Relaxed surfaces of Tb2Se2S (Immm)

Miller indices refer to the conventional cell with roughly a = 4.0 Å, b = 5.7 Å, c = 12.5 Å. A slab's termination, or an adsorbate's site, needn't be the most stable one. Unless it was free, the lattice is the bulk crystal's, which may come from another functional.

A (011) slab (2 S, 4 Se and 4 Tb atoms), relaxed in PBEsol:
10
Lattice="3.9515 0 0 1.9757 6.7273 0 0 0 23.7906" pbc="T T F"
Se 1.976 5.621 7.729
Tb 3.951 4.061 8.813
S 1.976 2.163 9.21
Tb 3.951 0.467 10.03
Se 3.951 5.452 11.137
Se 3.951 1.626 12.653
Tb 3.951 6.611 13.76
S 1.976 4.915 14.581
Tb 3.951 3.017 14.978
Se 1.976 1.457 16.062

A (011) slab with CO added as an adsorbate (1 C, 1 O, 4 S, 8 Se and 8 Tb atoms), relaxed in PBEsol with the first 10 atoms held:
22
Lattice="1.9757 6.7273 0 -7.903 0 0 0 0 23.7906" pbc="T T F"
Se -5.927 5.621 6.479
Se -1.976 5.621 6.479
Tb -3.951 4.061 7.563
Tb 0 4.061 7.563
S -5.927 2.163 7.96
S -1.976 2.163 7.96
Tb -3.951 0.467 8.78
Tb 0 0.467 8.78
Se -3.951 5.452 9.887
Se 0 5.452 9.887
Se -0.001 1.644 11.385
Se -3.95 1.661 11.384
Tb -3.962 6.663 12.492
Tb 0.011 6.659 12.49
S -5.924 4.969 13.349
S -1.979 4.963 13.325
Tb -3.949 3.068 13.696
Tb -0.003 3.089 13.755
Se -5.901 1.491 14.809
Se -2.002 1.487 14.81
C -0.001 3.434 16.267
O 0.001 3.464 17.401

A (011) slab with CO added as an adsorbate (1 C, 1 O, 4 S, 8 Se and 8 Tb atoms), relaxed in PBEsol with the first 10 atoms held:
22
Lattice="1.9757 6.7273 0 -7.903 0 0 0 0 23.7906" pbc="T T F"
Se -5.927 5.621 6.479
Se -1.976 5.621 6.479
Tb -3.951 4.061 7.563
Tb 0 4.061 7.563
S -5.927 2.163 7.96
S -1.976 2.163 7.96
Tb -3.951 0.467 8.78
Tb 0 0.467 8.78
Se -3.951 5.452 9.887
Se 0 5.452 9.887
Se -3.949 1.618 11.396
Se 0 1.633 11.423
Tb -3.957 6.613 12.505
Tb 0.009 6.605 12.497
S -5.921 4.9 13.312
S -1.978 4.899 13.306
Tb -3.947 3.009 13.711
Tb 0 3.018 13.802
Se -5.904 1.439 14.823
Se -1.995 1.426 14.824
O 0.003 4.323 16.137
C 0.012 5.066 17

A (011) slab (4 S, 8 Se and 8 Tb atoms), relaxed in HSE06+D4 with the first 10 atoms held:
20
Lattice="1.9757 6.7273 0 -7.903 0 0 0 0 23.7906" pbc="T T F"
Se -5.927 5.621 6.479
Se -1.976 5.621 6.479
Tb -3.951 4.061 7.563
Tb 0 4.061 7.563
S -5.927 2.163 7.96
S -1.976 2.163 7.96
Tb -3.951 0.467 8.78
Tb 0 0.467 8.78
Se -3.951 5.452 9.887
Se 0 5.452 9.887
Se -3.954 1.692 11.427
Se -0.003 1.692 11.427
Tb -3.952 6.642 12.529
Tb -0.001 6.642 12.529
S -5.928 4.931 13.39
S -1.977 4.931 13.39
Tb -3.953 3.021 13.843
Tb -0.001 3.021 13.843
Se -5.928 1.418 14.922
Se -1.976 1.418 14.922
